Relaxed structures: I4122 CdAs2(110) on P4/ncc Sr3SiO5(110)

4 cells of CdAs2(110) on 1 of Sr3SiO5(110), with [001] along [1-10]; the film is strained by +3.8% and −4.6% in the plane and −0.7% along its normal. The learned potential PET-MAD placed the film on the substrate, for up to three pairs of terminations. DFT then relaxed up to 6 Å on each side of the interface, with the rest of the substrate held and the rest of the film rigid, and the same atoms of each slab alone.

The interface (64 As, 32 Cd, 80 O, 16 Si and 48 Sr atoms), relaxed in r2SCAN+rVV10:
240
Lattice="9.7616 0 0 0 10.7872 0 0 0 56" pbc="T T F"
Sr 5.077 8.151 6.613
O 7.12 8.698 7.004
O 7.098 2.834 7.145
Sr 7.771 0.193 7.295
Sr 7.636 5.139 7.451
Sr 4.956 2.614 7.784
O 5.276 6.203 8.019
O 4.321 9.67 8.214
O 0.051 0.911 8.32
O 0.006 4.439 8.353
O 6.069 0.807 8.994
O 3.73 4.256 9.189
Si 4.945 5.325 9.383
Si 4.733 10.724 9.402
Sr 1.747 2.79 9.542
Sr 6.831 8.172 9.53
Sr 8.052 2.581 9.59
O 8.455 6.396 9.59
Si 0.106 0.001 9.666
O 3.62 1.11 9.681
O 6.244 4.34 9.666
Si 9.751 5.402 9.66
Sr 2.94 8.051 9.684
O 1.29 9.719 9.849
O 8.436 10.006 9.856
O 1.313 6.277 9.974
O 4.702 6.388 10.599
O 5.005 9.794 10.724
O 0.271 1.13 10.852
O 9.517 4.33 10.889
Sr 4.853 2.706 11.341
Sr 9.745 8.091 11.32
Sr 2.423 0.048 11.941
O 7.274 2.366 11.944
Sr 7.34 5.355 11.917
O 2.456 3 11.963
Sr 2.447 5.46 12.049
O 7.282 7.873 11.996
O 2.506 8.277 12.05
Sr 7.285 10.704 12.031
Sr 0 2.697 12.614
Sr 4.881 8.09 12.614
O 4.632 0.995 13.15
O 5.129 4.399 13.15
O 0.248 6.388 13.15
O 9.513 9.792 13.15
O 1.274 0.995 14.175
O 8.488 4.399 14.175
O 3.607 6.388 14.175
O 6.154 9.792 14.175
Si 0 0 14.424
Si 4.881 0 14.424
Sr 3.071 2.697 14.424
Sr 6.69 2.697 14.424
Si 0 5.394 14.424
Si 4.881 5.394 14.424
Sr 1.81 8.09 14.424
Sr 7.952 8.09 14.424
O 8.488 0.995 14.672
O 1.274 4.399 14.672
O 6.154 6.388 14.672
O 3.607 9.792 14.672
O 5.129 0.995 15.697
O 4.632 4.399 15.697
O 9.513 6.388 15.697
O 0.248 9.792 15.697
Sr 0 2.697 16.233
Sr 4.881 8.09 16.233
Sr 7.321 0.075 16.864
O 2.44 2.415 16.864
O 7.321 2.979 16.864
Sr 2.44 5.318 16.864
Sr 7.321 5.469 16.864
O 2.44 7.809 16.864
O 7.321 8.372 16.864
Sr 2.44 10.712 16.864
Sr 4.881 2.697 17.495
Sr 0 8.09 17.495
O 9.513 0.995 18.031
O 0.248 4.399 18.031
O 5.129 6.388 18.031
O 4.632 9.792 18.031
O 6.154 0.995 19.056
O 3.607 4.399 19.056
O 8.488 6.388 19.056
O 1.274 9.792 19.056
Si 0 0 19.305
Si 4.881 0 19.305
Sr 1.81 2.697 19.305
Sr 7.952 2.697 19.305
Si 0 5.394 19.305
Si 4.881 5.394 19.305
Sr 3.071 8.09 19.305
Sr 6.69 8.09 19.305
O 3.607 0.995 19.553
O 6.154 4.399 19.553
O 1.274 6.388 19.553
O 8.488 9.792 19.553
O 0.248 0.995 20.578
O 9.513 4.399 20.578
O 4.632 6.388 20.578
O 5.129 9.792 20.578
Sr 4.909 2.677 21.097
Sr 9.744 8.078 21.089
O 2.428 2.966 21.745
Sr 2.43 5.461 21.661
O 7.383 7.833 21.702
O 2.394 8.351 21.663
Sr 7.358 10.712 21.7
Sr 2.482 0.058 21.773
O 7.333 2.448 21.76
Sr 7.303 5.336 21.793
Sr 9.743 2.703 22.398
Sr 4.874 8.069 22.432
O 5.088 4.28 22.873
O 0.234 6.281 22.931
O 9.456 9.812 22.986
O 4.844 1.206 23.152
O 3.52 6.239 23.844
O 6.273 9.81 23.764
O 1.334 0.938 23.942
O 6.139 6.404 23.992
Sr 1.774 8.12 23.995
O 3.64 9.82 23.998
Sr 6.676 2.693 24.142
Sr 3.079 2.804 24.095
O 8.518 4.344 24.08
Si 4.906 5.377 24.077
Sr 7.868 8.033 24.101
Si 9.726 0.067 24.228
Si 4.995 10.704 24.157
Si 9.74 5.407 24.306
O 8.598 1.227 24.438
O 1.248 4.434 24.706
O 4.708 4.436 25.419
O 9.563 6.556 25.457
O 0.182 9.909 25.539
O 5.099 0.549 25.693
Sr 0.121 2.688 26.109
Sr 2.599 10.539 26.164
Sr 2.791 5.835 26.266
O 2.381 8.094 26.322
O 2.373 2.219 26.419
Sr 0.235 8.152 27.195
Cd 3.96 2.95 27.452
Cd 5.893 10.529 27.536
As 8.972 0.576 29.001
As 6.49 6.032 28.961
As 0.29 3.955 29.133
As 7.642 9.316 29.078
As 1.533 5.984 29.217
As 2.679 9.247 29.214
As 3.915 0.543 29.262
As 5.411 3.914 29.268
Cd 4.598 7.593 29.982
Cd 7.178 2.152 30.16
Cd 2.061 2.317 30.209
Cd 9.558 7.514 30.674
As 0.258 0.612 31.235
As 7.518 5.981 31.2
As 6.425 9.261 31.221
As 5.255 0.605 31.305
As 3.992 3.866 31.293
As 8.852 3.92 31.267
As 2.817 5.996 31.308
As 1.563 9.341 31.371
Cd 0.932 4.942 32.982
Cd 5.79 4.935 33.01
Cd 8.226 10.341 32.967
Cd 3.407 10.403 33.028
As 1.557 0.613 34.727
As 6.438 0.613 34.727
As 2.747 3.93 34.726
As 7.628 3.93 34.726
As 3.998 6.007 34.727
As 8.878 6.007 34.727
As 0.307 9.324 34.726
As 5.187 9.324 34.726
Cd 4.595 2.275 35.812
Cd 9.476 2.275 35.812
Cd 2.154 7.668 35.812
Cd 7.035 7.668 35.812
As 2.749 0.605 36.866
As 7.63 0.605 36.866
As 1.567 3.934 36.87
As 6.448 3.934 36.87
As 0.308 5.998 36.866
As 5.189 5.998 36.866
As 4.007 9.327 36.87
As 8.888 9.327 36.87
Cd 3.374 4.974 38.61
Cd 8.255 4.974 38.61
Cd 0.933 10.368 38.61
Cd 5.814 10.368 38.61
As 3.998 0.613 40.344
As 8.878 0.613 40.344
As 0.307 3.93 40.343
As 5.187 3.93 40.343
As 1.557 6.007 40.344
As 6.438 6.007 40.344
As 2.747 9.324 40.343
As 7.628 9.324 40.343
Cd 2.154 2.275 41.429
Cd 7.035 2.275 41.429
Cd 4.595 7.668 41.429
Cd 9.476 7.668 41.429
As 0.308 0.605 42.483
As 5.189 0.605 42.483
As 4.007 3.934 42.488
As 8.888 3.934 42.488
As 2.749 5.998 42.483
As 7.63 5.998 42.483
As 1.567 9.327 42.488
As 6.448 9.327 42.488
Cd 0.933 4.974 44.227
Cd 5.814 4.974 44.227
Cd 3.374 10.368 44.227
Cd 8.255 10.368 44.227
As 2.76 3.929 45.933
As 7.641 3.929 45.933
As 3.983 6.032 45.918
As 8.864 6.032 45.918
As 1.589 0.617 45.992
As 6.47 0.617 45.992
As 0.283 9.348 45.99
As 5.164 9.348 45.99
Cd 4.501 2.115 46.977
Cd 9.382 2.115 46.977
Cd 2.252 7.852 46.971
Cd 7.133 7.852 46.971
As 1.465 3.879 48.016
As 6.345 3.879 48.016
As 0.416 6.072 47.989
As 5.297 6.072 47.989
As 2.721 0.586 48.162
As 7.602 0.586 48.162
As 4.034 9.371 48.162
As 8.915 9.371 48.162
Cd 3.351 5.06 49.399
Cd 8.232 5.06 49.399

The strained slab of I4122 CdAs2(110) alone (64 As and 32 Cd atoms), relaxed in r2SCAN+rVV10:
96
Lattice="9.7616 0 0 0 10.7872 0 0 0 34.56" pbc="T T F"
Cd 3.338 4.936 6.756
Cd 5.858 10.39 6.757
As 9.027 0.581 7.632
As 0.172 3.967 7.636
As 6.515 6.056 7.637
As 2.683 9.278 7.637
As 3.771 0.657 7.739
As 5.428 3.891 7.741
As 1.323 6.105 7.749
As 7.878 9.23 7.749
Cd 4.6 7.668 8.596
Cd 7.223 2.1 8.844
Cd 1.978 2.448 8.848
Cd 9.481 7.668 9.428
As 0.327 0.609 9.846
As 5.18 0.649 9.819
As 4.02 3.901 9.822
As 2.761 6.03 9.826
As 6.44 9.307 9.826
As 8.872 3.938 9.85
As 7.538 5.994 9.853
As 1.663 9.34 9.856
Cd 5.781 4.949 11.607
Cd 0.952 4.963 11.567
Cd 3.417 10.398 11.608
Cd 8.245 10.383 11.568
As 1.565 0.62 13.315
As 6.446 0.62 13.315
As 2.755 3.937 13.314
As 7.636 3.937 13.314
As 4.006 6.014 13.315
As 8.886 6.014 13.315
As 0.315 9.331 13.314
As 5.196 9.331 13.314
Cd 4.603 2.282 14.4
Cd 9.484 2.282 14.4
Cd 2.163 7.675 14.4
Cd 7.043 7.675 14.4
As 2.757 0.612 15.453
As 7.638 0.612 15.453
As 1.575 3.941 15.458
As 6.456 3.941 15.458
As 0.317 6.005 15.453
As 5.197 6.005 15.453
As 4.015 9.334 15.458
As 8.896 9.334 15.458
Cd 3.382 4.981 17.198
Cd 8.263 4.981 17.198
Cd 0.942 10.374 17.198
Cd 5.822 10.374 17.198
As 4.006 0.62 18.932
As 8.886 0.62 18.932
As 0.315 3.937 18.931
As 5.196 3.937 18.931
As 1.565 6.014 18.932
As 6.446 6.014 18.932
As 2.755 9.331 18.931
As 7.636 9.331 18.931
Cd 2.163 2.282 20.017
Cd 7.043 2.282 20.017
Cd 4.603 7.675 20.017
Cd 9.484 7.675 20.017
As 0.317 0.612 21.071
As 5.197 0.612 21.071
As 4.015 3.941 21.076
As 8.896 3.941 21.076
As 2.757 6.005 21.071
As 7.638 6.005 21.071
As 1.575 9.334 21.076
As 6.456 9.334 21.076
Cd 0.942 4.981 22.815
Cd 5.822 4.981 22.815
Cd 3.382 10.374 22.815
Cd 8.263 10.374 22.815
As 2.768 3.936 24.521
As 7.649 3.936 24.521
As 3.991 6.038 24.506
As 8.872 6.038 24.506
As 1.597 0.624 24.579
As 6.478 0.624 24.579
As 0.291 9.355 24.578
As 5.172 9.355 24.578
Cd 4.509 2.122 25.565
Cd 9.39 2.122 25.565
Cd 2.26 7.859 25.559
Cd 7.141 7.859 25.559
As 1.473 3.885 26.604
As 6.354 3.885 26.604
As 0.424 6.079 26.577
As 5.305 6.079 26.577
As 2.729 0.593 26.75
As 7.61 0.593 26.75
As 4.042 9.378 26.75
As 8.923 9.378 26.75
Cd 3.359 5.067 27.987
Cd 8.24 5.067 27.987

The interface (64 As, 32 Cd, 80 O, 16 Si and 48 Sr atoms), relaxed in r2SCAN+rVV10:
240
Lattice="9.7616 0 0 0 10.7872 0 0 0 56" pbc="T T F"
O 6.823 2.917 7.029
O 7.824 8.396 7.019
Sr 7.28 5.255 7.205
Sr 7.367 10.729 7.198
Sr 4.749 2.405 7.529
Sr 0.114 7.836 7.528
O 4.971 10.264 7.831
O 9.662 4.803 7.851
O 9.488 0.909 8.047
O 5.175 6.287 8.032
O 3.806 4.108 9.06
O 1.08 9.508 9.074
Sr 6.672 8.075 9.233
Si 4.853 0.073 9.328
Sr 7.974 2.668 9.269
Si 4.896 5.316 9.298
Si 0.02 5.46 9.321
Si 9.753 10.717 9.31
Sr 1.767 2.731 9.407
O 8.55 6.54 9.415
Sr 3.108 8.113 9.408
O 6.092 1.139 9.462
O 1.353 6.383 9.548
O 3.524 0.998 9.567
O 6.298 4.517 9.649
O 8.35 9.922 9.658
O 4.945 9.66 10.431
O 9.683 4.288 10.454
O 4.489 6.309 10.545
O 0.391 0.925 10.558
Sr 4.915 2.737 11.121
Sr 9.722 8.127 11.12
O 2.43 2.983 11.747
Sr 7.368 5.364 11.749
O 2.448 8.368 11.746
Sr 7.269 10.756 11.749
Sr 2.449 0.073 11.774
O 7.398 2.451 11.792
Sr 2.429 5.469 11.772
O 7.244 7.842 11.784
Sr 0 2.697 12.384
Sr 4.881 8.09 12.384
O 4.632 0.995 12.92
O 5.129 4.399 12.92
O 0.248 6.388 12.92
O 9.513 9.792 12.92
O 1.274 0.995 13.945
O 8.488 4.399 13.945
O 3.607 6.388 13.945
O 6.154 9.792 13.945
Si 0 0 14.193
Si 4.881 0 14.193
Sr 3.071 2.697 14.193
Sr 6.69 2.697 14.193
Si 0 5.394 14.193
Si 4.881 5.394 14.193
Sr 1.81 8.09 14.193
Sr 7.952 8.09 14.193
O 8.488 0.995 14.442
O 1.274 4.399 14.442
O 6.154 6.388 14.442
O 3.607 9.792 14.442
O 5.129 0.995 15.467
O 4.632 4.399 15.467
O 9.513 6.388 15.467
O 0.248 9.792 15.467
Sr 0 2.697 16.003
Sr 4.881 8.09 16.003
Sr 7.321 0.075 16.634
O 2.44 2.415 16.634
O 7.321 2.979 16.634
Sr 2.44 5.318 16.634
Sr 7.321 5.469 16.634
O 2.44 7.809 16.634
O 7.321 8.372 16.634
Sr 2.44 10.712 16.634
Sr 4.881 2.697 17.265
Sr 0 8.09 17.265
O 9.513 0.995 17.801
O 0.248 4.399 17.801
O 5.129 6.388 17.801
O 4.632 9.792 17.801
O 6.154 0.995 18.826
O 3.607 4.399 18.826
O 8.488 6.388 18.826
O 1.274 9.792 18.826
Si 0 0 19.074
Si 4.881 0 19.074
Sr 1.81 2.697 19.074
Sr 7.952 2.697 19.074
Si 0 5.394 19.074
Si 4.881 5.394 19.074
Sr 3.071 8.09 19.074
Sr 6.69 8.09 19.074
O 3.607 0.995 19.323
O 6.154 4.399 19.323
O 1.274 6.388 19.323
O 8.488 9.792 19.323
O 0.248 0.995 20.348
O 9.513 4.399 20.348
O 4.632 6.388 20.348
O 5.129 9.792 20.348
Sr 4.94 2.673 20.868
Sr 0.006 8.167 20.93
O 2.55 2.833 21.398
Sr 2.439 5.386 21.404
Sr 2.478 0.16 21.54
Sr 7.366 5.385 21.512
O 7.314 7.891 21.524
O 2.369 8.471 21.538
Sr 7.29 10.642 21.531
O 7.323 2.324 21.606
Sr 9.753 2.65 22.166
Sr 4.843 8.094 22.151
O 5.282 4.458 22.594
O 9.669 6.618 22.849
O 4.739 1.052 22.875
O 9.22 9.921 23.035
O 1.274 4.431 23.323
O 3.558 6.338 23.442
O 1.226 0.973 23.681
O 8.472 4.34 23.74
Sr 2.975 2.857 23.802
Si 4.869 5.451 23.847
O 6.182 9.723 23.79
Sr 6.587 2.741 23.923
Si 0.041 5.321 23.851
Sr 7.942 8.006 23.932
Sr 1.821 8.075 23.973
Si 4.962 10.758 24.084
O 6.01 6.589 24.151
Si 9.739 0.087 24.272
O 3.648 9.822 24.324
O 8.552 1.125 24.859
O 4.594 4.416 25.06
O 5.246 0.853 25.447
O 0.253 5.795 25.378
O 0.545 9.889 25.461
Sr 4.899 8.117 25.823
O 1.78 2.863 25.899
Sr 9.346 3.387 26.126
O 2.757 7.501 26.118
Sr 2.488 0.653 26.152
Sr 2.642 5.093 26.4
Cd 7.108 0.485 26.609
Cd 1.241 8.4 27.244
As 6.69 2.563 28.564
As 5.363 4.596 28.615
As 8.078 10.016 28.735
As 2.048 2.555 28.816
As 0.7 4.576 28.843
As 9.046 7.814 28.766
As 3.063 9.881 28.83
As 4.305 7.821 28.869
Cd 4.881 0.912 29.688
Cd 0.151 0.95 29.706
Cd 7.203 6.095 29.786
Cd 2.475 6.224 29.973
As 7.933 2.47 30.73
As 6.727 10.066 30.802
As 4.37 4.541 30.884
As 9.155 4.575 30.884
As 0.544 7.888 30.906
As 5.569 7.927 30.934
As 1.805 9.978 30.921
As 3.101 2.449 31.015
Cd 6.186 3.517 32.57
Cd 1.242 3.56 32.62
Cd 3.693 8.975 32.602
Cd 8.528 9.041 32.587
As 4.314 2.547 34.329
As 9.195 2.547 34.329
As 3.063 4.623 34.328
As 7.944 4.623 34.328
As 1.874 7.94 34.329
As 6.755 7.94 34.329
As 0.623 10.017 34.328
As 5.504 10.017 34.328
Cd 2.471 0.885 35.414
Cd 7.352 0.885 35.414
Cd 0.031 6.279 35.414
Cd 4.911 6.279 35.414
As 0.625 2.555 36.468
As 5.506 2.555 36.468
As 1.883 4.62 36.472
As 6.764 4.62 36.472
As 3.065 7.949 36.468
As 7.946 7.949 36.468
As 4.324 10.014 36.472
As 9.204 10.014 36.472
Cd 3.69 3.58 38.212
Cd 8.571 3.58 38.212
Cd 1.25 8.973 38.212
Cd 6.131 8.973 38.212
As 1.874 2.547 39.947
As 6.755 2.547 39.947
As 0.623 4.623 39.945
As 5.504 4.623 39.945
As 4.314 7.94 39.947
As 9.195 7.94 39.947
As 3.063 10.017 39.945
As 7.944 10.017 39.945
Cd 0.031 0.885 41.032
Cd 4.911 0.885 41.032
Cd 2.471 6.279 41.032
Cd 7.352 6.279 41.032
As 3.065 2.555 42.085
As 7.946 2.555 42.085
As 4.324 4.62 42.09
As 9.204 4.62 42.09
As 0.625 7.949 42.085
As 5.506 7.949 42.085
As 1.883 10.014 42.09
As 6.764 10.014 42.09
Cd 1.25 3.58 43.829
Cd 6.131 3.58 43.829
Cd 3.69 8.973 43.829
Cd 8.571 8.973 43.829
As 4.299 2.522 45.521
As 9.18 2.522 45.521
As 3.076 4.625 45.536
As 7.957 4.625 45.536
As 1.905 7.937 45.594
As 6.786 7.937 45.594
As 0.6 9.993 45.592
As 5.481 9.993 45.592
Cd 2.569 0.701 46.573
Cd 7.449 0.701 46.573
Cd 4.817 6.439 46.58
Cd 9.698 6.439 46.58
As 0.733 2.482 47.591
As 5.613 2.482 47.591
As 1.781 4.675 47.618
As 6.662 4.675 47.618
As 3.038 7.968 47.764
As 7.918 7.968 47.764
As 4.35 9.97 47.764
As 9.231 9.97 47.764
Cd 3.668 3.494 49.001
Cd 8.549 3.494 49.001
